Relaxed point defects in Ca13Nb3Si8O36 (P1)

Each is one defect in a periodic cell, named by the atoms that it adds and removes. Nearby atoms may have rearranged, and its site needn't be the most stable one. Unless it was free, the lattice is the bulk crystal's, which may come from another functional.

One interstitial H atom (Ca13HNb3O36Si8, net moment 2 μB), relaxed in r2SCAN with the lattice free:
61
Lattice="7.3836 0.0002 -0.0063 0.0334 10.4073 -0.0159 3.7062 20.7968 10.1183" pbc="T T T"
O 1.808 1.262 0.507
O 5.769 1.733 0.551
O 5.731 6.51 0.804
O 1.575 6.82 0.806
Ca 3.732 5.231 1.299
Ca 7.404 5.088 1.437
O 1.922 3.696 1.492
Si 2.163 12.538 1.82
Si 5.338 12.719 1.987
O 3.435 9.162 2.069
O 7.612 9.422 2.103
O 5.484 14.306 2.148
O 3.758 12.233 2.151
Ca 5.667 8.134 2.421
Nb 1.852 8.216 2.526
O 3.256 6.649 3.071
O 7.77 6.835 3.191
O 1.463 12.022 3.186
O 5.976 11.997 3.289
Nb 7.422 10.531 3.854
Ca 3.732 10.573 3.985
O 1.691 9.386 4.247
O 5.559 16.811 4.173
O 5.884 9.519 4.323
Si 3.938 16.593 4.46
Si 7.169 16.591 4.52
O 7.479 15.021 4.665
O 3.655 15.061 4.871
Ca 9.217 13.562 5.003
Ca 5.587 13.69 4.992
O 3.711 12.292 5.549
O 7.59 11.872 5.619
O 3.611 17.532 5.725
O 7.479 17.401 5.882
Ca 9.257 18.903 6.383
Ca 5.553 18.799 6.476
O 3.755 20.28 6.507
Si 4.012 21.821 6.866
Si 7.204 21.664 7.05
O 7.412 20.083 7.172
O 9.232 24.64 7.207
O 5.695 25.021 7.169
Ca 3.516 15.792 7.315
O 5.603 22.068 7.257
Ca 7.632 15.911 7.615
H 5.596 25.9 7.594
O 5.322 16.997 8.171
O 9.484 17.303 8.205
O 3.276 22.31 8.228
O 7.818 22.381 8.378
Nb 9.324 23.816 8.907
Ca 5.625 23.734 9.066
O 5.441 19.384 9.344
O 10.826 24.829 9.409
O 7.829 24.822 9.492
O 7.392 27.905 9.544
Si 5.76 28.224 9.494
Si 9.025 28.204 9.64
Ca 7.313 20.636 10.025
O 9.27 29.758 9.989
Ca 11.101 31.148 10.082

One O vacancy (Ca26Nb6O71Si16, net moment 4 μB), relaxed in r2SCAN:
119
Lattice="3.7149 -0.0115 -10.2241 7.272 -10.4313 -0.0276 0.0893 -10.4564 -20.4488" pbc="T T T"
Ca 7.475 -15.642 -29.405
Si 9.029 -18.584 -28.669
O 3.974 -11.49 -28.52
Nb 5.61 -12.691 -28.128
O 7.089 -14.184 -27.638
O 9.712 -19.264 -27.371
Nb 3.83 -10.343 -26.775
O 5.471 -11.521 -26.404
Si 7.612 -14.711 -26.195
O 7.314 -16.256 -25.884
Ca 9.253 -17.582 -25.529
O 4.062 -9.027 -24.986
O 7.233 -13.799 -24.927
Ca 5.636 -12.353 -24.203
O 9.306 -16.728 -23.46
Si 3.606 -9.596 -23.536
O 1.984 -9.31 -23.389
O 3.848 -11.164 -23.303
Ca 7.443 -15.492 -23.21
O 5.822 -13.974 -22.395
O 8.957 -13.992 -22.43
O 6.999 -19.32 -22.346
O 4.139 -8.824 -22.203
Ca 9.228 -17.971 -21.642
O 1.665 -12.035 -21.426
O 7.066 -16.855 -21.106
O 3.711 -13.67 -21.033
O 4.191 -6.418 -21.027
Si 5.357 -13.453 -20.946
Ca 3.588 -10.749 -20.694
O 5.609 -11.897 -20.596
Ca 7.387 -10.472 -20.472
O 1.843 -9.236 -19.979
O 5.927 -8.61 -19.95
O 5.734 -14.359 -19.661
O 8.897 -13.998 -19.633
Ca 3.743 -5.187 -19.126
O 9.255 -17.211 -18.969
Ca 7.39 -15.793 -18.973
Si 2.195 -8.356 -18.664
Si 5.361 -8.138 -18.516
O 5.437 -16.981 -18.392
O 3.408 -11.695 -18.444
O 3.803 -8.656 -18.418
O 7.59 -11.412 -18.325
Ca 5.637 -12.755 -18.022
Nb 9.177 -12.648 -17.899
O 10.494 -14.303 -17.29
O 7.693 -13.982 -17.253
O 1.585 -8.888 -17.251
O 5.951 -8.913 -17.22
Nb 7.381 -10.337 -16.569
Ca 3.723 -10.254 -16.516
O 9.012 -11.47 -16.16
O 5.827 -11.346 -16.157
O 5.525 -14.446 -16.146
O 7.441 -16.283 -15.925
Si 7.139 -14.709 -15.909
Si 3.975 -4.22 -15.875
Ca 5.581 -7.23 -15.692
Ca 1.872 -7.259 -15.394
O 3.806 -5.747 -15.347
O 3.75 -8.548 -14.919
O 7.503 -8.93 -14.817
O 3.681 -3.241 -14.63
O 7.495 -13.953 -14.53
Ca 5.505 -12.521 -14.067
Ca 9.123 -12.362 -13.994
O 3.823 -10.94 -13.868
Si 4.004 -9.38 -13.546
Si 7.114 -9.548 -13.354
O 7.225 -11.14 -13.337
O 1.791 -6.533 -13.178
O 5.561 -8.95 -13.104
Ca 3.482 -4.929 -13.001
Ca 7.25 -15.364 -12.716
O 3.212 -8.907 -12.213
O 5.415 -4.123 -12.154
O 2.142 -3.427 -12.11
O 7.817 -8.912 -12.03
Nb 1.914 -7.378 -11.511
Ca 5.531 -7.449 -11.17
O 3.475 -6.366 -11.033
O 7.65 -6.409 -10.958
O 7.279 -13.802 -10.761
Si 5.687 -13.309 -10.814
O 5.518 -11.719 -10.8
Si 8.887 -13.435 -10.684
O 9.096 -11.883 -10.295
Ca 3.662 -0.102 -10.256
Ca 7.319 -10.455 -10.163
O 5.453 -9.088 -9.681
O 9.32 -8.76 -9.683
O 2.048 -3.898 -9.371
O 5.238 -3.641 -9.422
Ca 3.69 -5.319 -8.816
O 5.577 -6.696 -8.685
Si 5.774 -8.259 -8.325
O 7.077 -11.702 -8.052
O 7.358 -8.619 -8.001
O 1.773 -6.551 -7.954
Ca 1.947 -2.254 -7.761
O 5.055 -8.768 -6.974
O 4.178 -3.737 -6.918
Ca 7.311 -10.27 -6.16
O 1.847 -3.964 -6.07
O 2.197 -0.856 -5.811
Si 3.409 -4.186 -5.562
Ca 5.446 -7.231 -5.118
O 3.588 -5.739 -5.106
O 7.273 -8.536 -4.618
O 3.673 -3.273 -4.258
O 7.223 -10.938 -3.629
Ca 1.817 -1.905 -3.57
Si 7.55 -9.407 -3.287
O 5.484 -6.559 -2.914
Ca 3.906 -4.825 -2.573
Nb 5.513 -7.389 -1.239
Si 1.974 -3.111 -0.671

One interstitial He atom (Ca13HeNb3O36Si8, net moment 1 μB), relaxed in r2SCAN with the lattice free:
61
Lattice="7.3074 -0.002 -0.0181 0.0299 10.4543 0.0263 3.6454 20.9316 10.2773" pbc="T T T"
Ca 3.711 10.484 0.101
O 1.765 1.425 0.546
O 5.662 1.661 0.49
O 1.433 7.067 0.848
O 5.679 6.532 0.859
Ca 3.753 5.205 1.33
Ca 7.343 5.113 1.498
O 1.933 3.789 1.813
Si 2.158 12.656 1.937
Si 5.326 12.748 1.97
O 5.486 14.323 2.129
O 3.383 9.256 2.216
O 7.494 9.623 2.201
O 3.758 12.263 2.218
Ca 5.577 8.193 2.436
Nb 1.813 8.258 2.555
O 3.174 6.702 3.059
O 7.66 6.957 3.239
O 6.063 11.986 3.206
O 1.518 12.008 3.292
Nb 7.351 10.598 3.914
Ca 3.588 10.649 4.079
O 5.457 16.938 4.195
O 1.55 9.436 4.348
O 5.835 9.611 4.4
Si 3.847 16.661 4.498
O 7.354 15.094 4.58
Si 7.053 16.668 4.572
O 3.601 15.112 4.82
Ca 1.804 13.705 5.06
Ca 5.482 13.8 5.203
O 7.553 11.807 5.634
O 3.621 12.345 5.613
O 3.524 17.569 5.783
O 7.347 17.418 5.963
Ca 5.452 18.865 6.506
Ca 9.127 18.872 6.535
O 3.631 20.366 6.588
Si 3.928 21.9 6.956
Si 7.134 21.673 7.134
O 7.322 20.096 7.19
O 5.542 22.09 7.268
O 9.109 24.81 7.32
O 5.572 25.137 7.255
Ca 3.646 15.908 7.528
Ca 7.258 15.987 7.776
O 5.186 17.431 8.319
O 3.283 22.434 8.347
O 9.327 17.401 8.368
O 7.744 22.429 8.432
Ca 5.512 23.787 8.982
Nb 9.194 23.962 8.978
O 10.673 24.923 9.59
O 5.525 19.726 9.657
O 7.694 24.868 9.659
Si 5.684 28.585 9.713
O 7.251 28.029 9.837
Si 8.889 28.352 9.846
He 5.538 25.96 9.883
Ca 3.648 20.93 10.248
O 9.143 29.91 10.233

One Nb vacancy (Ca26Nb5O72Si16, net moment 1 μB), relaxed in r2SCAN:
119
Lattice="3.7149 -0.0115 -10.2241 7.272 -10.4313 -0.0276 0.0893 -10.4564 -20.4488" pbc="T T T"
Ca 7.525 -15.741 -29.294
Si 9.039 -18.711 -28.745
O 4.119 -11.321 -28.512
O 9.133 -17.143 -28.406
Nb 5.617 -12.63 -28.129
O 9.901 -19.468 -27.576
O 6.912 -14.088 -27.541
Nb 3.902 -10.313 -26.727
O 5.415 -11.594 -26.377
Si 7.543 -14.69 -26.15
O 7.237 -16.254 -26.003
Ca 9.103 -17.551 -25.83
O 4.109 -9.164 -25.04
O 7.159 -13.845 -24.849
Ca 5.555 -12.443 -24.092
O 9.261 -19.5 -23.538
O 9.186 -16.745 -23.537
Si 3.547 -9.625 -23.545
O 3.703 -11.207 -23.438
Ca 7.264 -15.435 -23.105
O 5.741 -13.954 -22.303
O 4.125 -8.866 -22.236
Ca 9.244 -17.817 -21.513
O 7.071 -16.935 -21.194
O 4.135 -6.402 -21.155
O 1.959 -11.637 -21.075
O 3.617 -13.824 -20.872
Si 5.251 -13.488 -20.847
O 5.493 -11.934 -20.487
Ca 7.342 -10.523 -20.519
Ca 3.77 -10.393 -20.393
O 8.897 -14.793 -20.237
O 1.796 -9.052 -19.92
O 5.807 -8.719 -19.931
O 5.682 -14.414 -19.594
Ca 3.658 -5.135 -19.182
Ca 7.378 -15.852 -19.034
O 9.288 -17.168 -18.704
Si 2.213 -8.311 -18.552
Si 5.347 -8.117 -18.481
O 3.804 -8.725 -18.38
O 3.384 -11.633 -18.334
O 7.341 -11.015 -18.31
Ca 5.954 -12.788 -18.003
O 7.607 -14.284 -17.396
O 10.615 -13.913 -17.426
O 1.643 -8.927 -17.155
O 5.954 -8.768 -17.124
Nb 7.359 -10.279 -16.641
Ca 3.804 -10.234 -16.411
O 5.444 -14.436 -16.12
O 5.838 -11.321 -16.084
Si 7.105 -14.725 -15.962
Si 3.958 -4.135 -15.97
O 3.608 -5.688 -15.871
O 8.754 -11.152 -15.822
O 7.327 -16.288 -15.564
Ca 1.917 -7.195 -15.447
Ca 5.56 -7.107 -15.301
O 7.393 -8.913 -14.793
O 3.719 -8.535 -14.842
O 7.505 -13.832 -14.674
O 3.622 -3.321 -14.641
Ca 5.516 -12.514 -14.096
Ca 9.144 -12.404 -13.962
O 3.656 -10.983 -13.96
Si 3.914 -9.457 -13.522
Si 7.075 -9.584 -13.359
O 1.938 -6.608 -13.19
O 5.596 -6.244 -13.226
Ca 7.481 -15.463 -13.051
O 7.296 -11.17 -13.144
O 5.479 -9.3 -13.022
Ca 3.73 -5.02 -12.915
O 5.537 -14.226 -12.538
O 3.149 -8.984 -12.172
O 1.999 -3.571 -12.152
O 7.731 -8.87 -12.051
O 5.21 -3.518 -12.112
Nb 1.935 -7.392 -11.484
Ca 5.597 -7.511 -11.378
Si 5.635 -13.633 -11.011
O 5.107 -12.11 -10.988
O 3.432 -6.423 -10.9
O 7.744 -6.432 -10.832
Si 8.896 -13.465 -10.714
Ca 7.112 -10.887 -10.701
O 7.247 -13.446 -10.644
O 9.251 -11.915 -10.34
O 5.565 -9.281 -9.765
O 9.371 -8.723 -9.775
O 2.051 -3.958 -9.426
O 5.092 -3.278 -9.327
O 5.659 -6.817 -8.768
Ca 3.657 -5.446 -8.743
Si 5.846 -8.396 -8.433
O 1.713 -6.518 -8.179
O 7.418 -8.812 -7.993
Ca 2.2 -2.321 -7.845
O 7.316 -12.489 -7.326
O 5.08 -8.809 -7.064
O 4.103 -3.495 -6.951
Ca 7.084 -10.503 -6.166
O 1.857 -3.906 -6.016
O 2.381 -0.878 -5.79
O 3.707 -5.804 -5.716
Si 3.442 -4.23 -5.651
Ca 5.384 -7.275 -5.194
O 7.257 -8.593 -4.765
O 3.736 -3.497 -4.251
O 7.381 -10.971 -3.708
Ca 1.832 -2.062 -3.727
Si 7.577 -9.402 -3.4
O 5.391 -6.528 -2.97
Ca 3.585 -4.933 -2.449
O 6.841 -8.931 -2.036
Nb 5.468 -7.416 -1.322
Si 1.995 -2.768 -0.563
Ca 7.248 -10.381 -0.137
